Relaxed structures: Ti3TaSn2

One point defect at a time was put into Ti3TaSn2: Ta vacancy; Sn-on-Ta antisite. The perfect cell has 54 atoms. Its lattice was held, and the atoms relaxed.

Ti3TaSn2 (P-3m1), relaxed in r2SCAN+D3(BJ):
{"group": "P-3m1", "cell": {"a": 4.659, "c": 5.678}, "sites": [["Sn", "2d", "1/3", "2/3", 0.7835], ["Ta", "1b", 0, 0, 0.5], ["Ti", "1a", 0, 0, 0], ["Ti", "2d", "1/3", "2/3", 0.2997]]}

A neutral Ta vacancy in Ti3TaSn2 (P-3m1), 54-atom cell, relaxed in r2SCAN:
{"group": "R-3m", "cell": {"a": 14.062, "c": 17.14}, "sites": [["Sn", "18h", 0.1085, 0.5543, 0.5726], ["Sn", "18h", 0.1091, 0.5545, 0.9049], ["Sn", "18h", 0.1094, 0.5547, 0.2393], ["Ta", "6c", 0, 0, 0.3339], ["Ta", "18f", 0, 0.3327, 0], ["Ti", "3b", 0, 0, 0.5], ["Ti", "6c", 0, 0, 0.1655], ["Ti", "18g", 0, 0.3327, 0.5], ["Ti", "18h", 0.109, 0.2181, 0.0674], ["Ti", "18h", 0.1098, 0.2195, 0.734], ["Ti", "18h", 0.1103, 0.2206, 0.3991]]}

A neutral Ta vacancy in Ti3TaSn2 (P-3m1), 54-atom cell, relaxed in PBEsol:
{"group": "R-3m", "cell": {"a": 13.949, "c": 17.0}, "sites": [["Sn", "18h", 0.1078, 0.5539, 0.5708], ["Sn", "18h", 0.1081, 0.5541, 0.2383], ["Sn", "18h", 0.1087, 0.5543, 0.904], ["Ta", "6c", 0, 0, 0.3333], ["Ta", "18f", 0, 0.3323, 0], ["Ti", "3b", 0, 0, 0.5], ["Ti", "6c", 0, 0, 0.1657], ["Ti", "18g", 0, 0.3326, 0.5], ["Ti", "18h", 0.1082, 0.2165, 0.0656], ["Ti", "18h", 0.1096, 0.2193, 0.733], ["Ti", "18h", 0.1099, 0.2199, 0.3988]]}

A neutral Ta vacancy in Ti3TaSn2 (P-3m1), 54-atom cell, relaxed in r2SCAN+D3(BJ):
{"group": "R-3m", "cell": {"a": 13.976, "c": 17.033}, "sites": [["Sn", "18h", 0.1084, 0.5542, 0.5722], ["Sn", "18h", 0.109, 0.5545, 0.9046], ["Sn", "18h", 0.1091, 0.5545, 0.239], ["Ta", "6c", 0, 0, 0.3338], ["Ta", "18f", 0, 0.3326, 0], ["Ti", "3b", 0, 0, 0.5], ["Ti", "6c", 0, 0, 0.1651], ["Ti", "18g", 0, 0.3326, 0.5], ["Ti", "18h", 0.1087, 0.2174, 0.0669], ["Ti", "18h", 0.1097, 0.2195, 0.734], ["Ti", "18h", 0.1103, 0.2205, 0.3991]]}

A neutral Sn-on-Ta antisite in Ti3TaSn2 (P-3m1), 54-atom cell, relaxed in r2SCAN:
{"group": "R-3m", "cell": {"a": 14.062, "c": 17.14}, "sites": [["Sn", "3a", 0, 0, 0], ["Sn", "18h", 0.0966, 0.5483, 0.5705], ["Sn", "18h", 0.1036, 0.5518, 0.9052], ["Sn", "18h", 0.105, 0.5525, 0.2395], ["Ta", "6c", 0, 0, 0.3354], ["Ta", "18f", 0, 0.3321, 0], ["Ti", "3b", 0, 0, 0.5], ["Ti", "6c", 0, 0, 0.1683], ["Ti", "18g", 0, 0.3299, 0.5], ["Ti", "18h", 0.1052, 0.2105, 0.7338], ["Ti", "18h", 0.106, 0.212, 0.069], ["Ti", "18h", 0.1078, 0.2157, 0.3998]]}

A neutral Sn-on-Ta antisite in Ti3TaSn2 (P-3m1), 54-atom cell, relaxed in PBEsol:
{"group": "R-3m", "cell": {"a": 13.949, "c": 17.0}, "sites": [["Sn", "3a", 0, 0, 0], ["Sn", "18h", 0.0976, 0.5488, 0.5697], ["Sn", "18h", 0.1039, 0.552, 0.9045], ["Sn", "18h", 0.1052, 0.5526, 0.2387], ["Ta", "6c", 0, 0, 0.3348], ["Ta", "18f", 0, 0.332, 0], ["Ti", "3b", 0, 0, 0.5], ["Ti", "6c", 0, 0, 0.1686], ["Ti", "18g", 0, 0.33, 0.5], ["Ti", "18h", 0.1057, 0.2113, 0.7332], ["Ti", "18h", 0.1063, 0.2126, 0.0682], ["Ti", "18h", 0.1079, 0.2158, 0.3993]]}

A neutral Sn-on-Ta antisite in Ti3TaSn2 (P-3m1), 54-atom cell, relaxed in r2SCAN+D3(BJ):
{"group": "R-3m", "cell": {"a": 13.976, "c": 17.033}, "sites": [["Sn", "3a", 0, 0, 0], ["Sn", "18h", 0.0972, 0.5486, 0.5702], ["Sn", "18h", 0.1039, 0.5519, 0.905], ["Sn", "18h", 0.1052, 0.5526, 0.2392], ["Ta", "6c", 0, 0, 0.3354], ["Ta", "18f", 0, 0.332, 0], ["Ti", "3b", 0, 0, 0.5], ["Ti", "6c", 0, 0, 0.1681], ["Ti", "18g", 0, 0.33, 0.5], ["Ti", "18h", 0.1055, 0.211, 0.7337], ["Ti", "18h", 0.1062, 0.2124, 0.0688], ["Ti", "18h", 0.108, 0.2159, 0.3997]]}
